Computed properties of La2GaSi2Ge (P-6m2)

La2GaSi2Ge was built from La2GaAl2Ge (P-6m2; itself a constructed crystal) by replacing Al by Si.

How was it computed?
Structure relaxed by r2SCAN in our DFT code. Relaxed separately: PBEsol (our DFT code).

Computing times, on virtual CPUs of a shared AMD EPYC server
Method | k-points | One run
r2SCAN (our DFT code) | 10×10×4 | 53 s on 1 CPU
PBEsol (our DFT code) | 10×10×4 | 30 s on 1 CPU
MS1 (VASP) | 10×10×4 | not given
HSE06 (our DFT code) | 8×8×3 | 72 s on 2 CPUs
HSEsol+SOC (our DFT code) | 8×8×3 | 2.1 min on 8 CPUs
One run is the wall time to compute the 6-atom cell from scratch, at fixed geometry with those k-points, plus any analysis of its bands, orbitals and charges, which differs between methods.

The plasma energy is the unscreened one, from the bands' slopes on the Fermi surface, which was sampled on a fine grid of its own, and not on the k-mesh. It is not the plasmon's energy, which is shifted by transitions between bands. Among metals that have been measured, Drude fits to optical data mostly come within 10% of such values for simple and noble metals. They are up to about 40% lower for transition metals and their compounds, and lower still for strongly correlated ones. The mean over directions is a root mean square. The product ρλ of resistivity and mean free path follows from the Fermi surface alone, which was sampled on a fine grid of its own, and not on the k-mesh. It assumes one mean free path λ for all electrons, and gives neither ρ nor λ by itself. The smaller it is, the less resistivity a thin film's or wire's surfaces add. As a guide to real films it is rough: among metals that have been measured, fits to resistivity against thickness match it for some, and are larger for most, at times tenfold. The mean over directions is a harmonic one, and can be far from the value in any one direction: here the values in the basal plane and along c differ by a factor of up to 1.6.

Where are the atoms?
{"space_group": "P-6m2 (No. 187)", "abc_angstrom": [4.231, 4.231, 8.784], "angles": [90, 90, 120], "sites": [["Si", "1e", 0.6667, 0.3333, 0], ["Si", "1f", 0.6667, 0.3333, 0.5], ["Ga", "1c", 0.3333, 0.6667, 0], ["Ge", "1d", 0.3333, 0.6667, 0.5], ["La", "2g", 0, 0, 0.2576]]}

What does the calculation predict?
Formation energy (eV/atom): r2SCAN gives −0.727, PBEsol gives −0.718
Volume per atom (Å³): r2SCAN gives 22.70, PBEsol gives 21.82
Drude plasma energy (mean over directions), in eV: r2SCAN gives 4.59, PBEsol gives 4.49
Resistivity times mean free path, ρλ (mean over directions), in 10⁻¹⁶ Ω m²: r2SCAN gives 13.5, PBEsol gives 14.0

It has no band gap in r2SCAN. It has none in HSE06 or HSEsol+SOC either.

What is known of its stability?
At 0 K, the machine-learned potential PET-OMat-S finds it unstable, with imaginary vibration at the zone centre (down to 50i cm⁻¹).